Relaxed surfaces of MoTaP2O10 (P4/n)

Miller indices refer to the conventional cell with roughly a = 6.3 Å, c = 8.2 Å. A slab's termination, or an adsorbate's site, needn't be the most stable one. Unless it was free, the lattice is the bulk crystal's, which may come from another functional.

A (001) slab (4 Mo, 40 O, 8 P and 4 Ta atoms, net moment 4 μB), relaxed in r2SCAN:
56
Lattice="6.3214 0 0 0 6.3214 0 0 0 32.8634" pbc="T T F"
O 1.58 1.58 7.321
Mo 1.58 1.58 8.968
O 3.535 1.298 9.284
O 5.947 1.863 9.284
O 1.863 3.535 9.284
O 1.298 5.947 9.284
P 4.741 1.58 10.152
P 1.58 4.741 10.152
O 4.981 0.332 11.043
O 4.501 2.828 11.043
O 0.332 4.501 11.043
O 2.828 4.981 11.043
O 1.58 1.58 11.372
Ta 4.741 4.741 11.494
Ta 1.58 1.58 13.127
O 4.741 4.741 13.25
O 3.518 1.325 13.47
O 5.964 1.836 13.47
O 1.836 3.518 13.47
O 1.325 5.964 13.47
P 4.741 1.58 14.365
P 1.58 4.741 14.365
O 5.024 0.364 15.236
O 4.459 2.797 15.236
O 0.364 4.459 15.236
O 2.797 5.024 15.236
Mo 4.741 4.741 15.536
O 1.58 1.58 15.632
O 4.741 4.741 17.232
Mo 1.58 1.58 17.327
O 3.524 1.298 17.627
O 5.958 1.863 17.627
O 1.863 3.524 17.627
O 1.298 5.958 17.627
P 4.741 1.58 18.498
P 1.58 4.741 18.498
O 4.997 0.357 19.393
O 4.485 2.804 19.393
O 0.357 4.485 19.393
O 2.804 4.997 19.393
O 1.58 1.58 19.614
Ta 4.741 4.741 19.737
Ta 1.58 1.58 21.369
O 4.741 4.741 21.491
O 3.493 1.34 21.821
O 5.989 1.82 21.821
O 1.82 3.493 21.821
O 1.34 5.989 21.821
P 4.741 1.58 22.711
P 1.58 4.741 22.711
O 5.024 0.374 23.579
O 4.458 2.786 23.579
O 0.374 4.458 23.579
O 2.786 5.024 23.579
Mo 4.741 4.741 23.896
O 4.741 4.741 25.543
